Relaxed crystal structures

FeBe2Si2 (C2/m), relaxed in r2SCAN:
{"group": "C2/m", "cell": {"a": 12.44, "b": 3.578, "c": 4.928, "beta": 99.26}, "sites": [["Fe", "4i", 0.0453, 0, 0.2759], ["Be", "4i", 0.2132, 0, 0.5694], ["Be", "4i", 0.2319, 0, 0.1372], ["Si", "4i", 0.3961, 0, 0.9579], ["Si", "4i", 0.3981, 0, 0.4347]]}

YFe2Be2 (I4/mmm), relaxed in r2SCAN:
{"group": "I4/mmm", "cell": {"a": 3.64, "c": 10.425}, "sites": [["Y", "2a", 0, 0, 0], ["Fe", "4d", 0, 0.5, 0.25], ["Be", "4e", 0, 0, 0.3819]]}

ThFe2Si2 (Fmmm), relaxed in r2SCAN:
{"group": "Fmmm", "cell": {"a": 5.144, "b": 6.867, "c": 9.247}, "sites": [["Th", "4a", 0, 0, 0], ["Fe", "8i", 0, 0, 0.3582], ["Si", "8f", 0.25, 0.25, 0.25]]}

ThFe2Si2 (Fmmm), no spin, relaxed in r2SCAN:
{"group": "Fmmm", "cell": {"a": 4.927, "b": 6.842, "c": 9.346}, "sites": [["Th", "4a", 0, 0, 0], ["Fe", "8i", 0, 0, 0.3533], ["Si", "8f", 0.25, 0.25, 0.25]]}

FeBe2B2 (C2/m), relaxed in r2SCAN:
{"group": "C2/m", "cell": {"a": 6.687, "b": 3.053, "c": 4.561, "beta": 125.47}, "sites": [["Fe", "2a", 0, 0, 0], ["Be", "4i", 0.1891, 0, 0.6449], ["B", "4i", 0.4823, 0, 0.3026]]}

Sc2FeB2 (P4/nmm), relaxed in r2SCAN:
{"group": "P4/nmm", "origin": 2, "cell": {"a": 4.861, "c": 5.761}, "sites": [["Sc", "2a", 0.75, 0.25, 0], ["Sc", "2b", 0.75, 0.25, 0.5], ["Fe", "2c", 0.25, 0.25, 0.1935], ["B", "2c", 0.25, 0.25, 0.5312], ["B", "2c", 0.25, 0.25, 0.8148]]}

FeAl2B2 (Fmmm), relaxed in r2SCAN:
{"group": "Fmmm", "cell": {"a": 5.184, "b": 5.599, "c": 7.343}, "sites": [["Fe", "4a", 0, 0, 0], ["Al", "8f", 0.25, 0.25, 0.25], ["B", "8h", 0, 0.357, 0]]}
